Relaxed structures from a DFT study of gaseous HfH2F2; name: difluorodihydridohafnium

They can include metastable forms and fragments. An ion may have rearranged or come apart. Learned potentials proposed many of the starting structures.

The neutral form of HfH2F2 (2 F, 2 H and 1 Hf atoms, singlet), relaxed in ωB97X-D3(BJ):
5
pbc="F F F"
Hf 0.006 0.006 0.001
H 0.381 -1.719 -0.55
H -1.816 0.187 0.257
F 0.549 1.208 -1.359
F 0.879 0.317 1.652

The cation of HfH2F2 (2 F, 2 H and 1 Hf atoms, charge +1, doublet), relaxed in ωB97X-D3(BJ):
5
pbc="F F F"
Hf 0.514 0.213 0.019
H -1.697 -0.72 -0.042
H -1.894 -0.034 0.216
F 1.35 0.708 -1.548
F 1.727 -0.167 1.355

The anion of HfH2F2 (2 F, 2 H and 1 Hf atoms, charge -1, doublet), relaxed in ωB97X-D3(BJ):
5
pbc="F F F"
Hf -0.024 -0.026 -0.006
H 0.778 -1.678 -0.581
H -1.81 0.591 0.359
F 0.357 1.07 -1.598
F 0.699 0.043 1.825
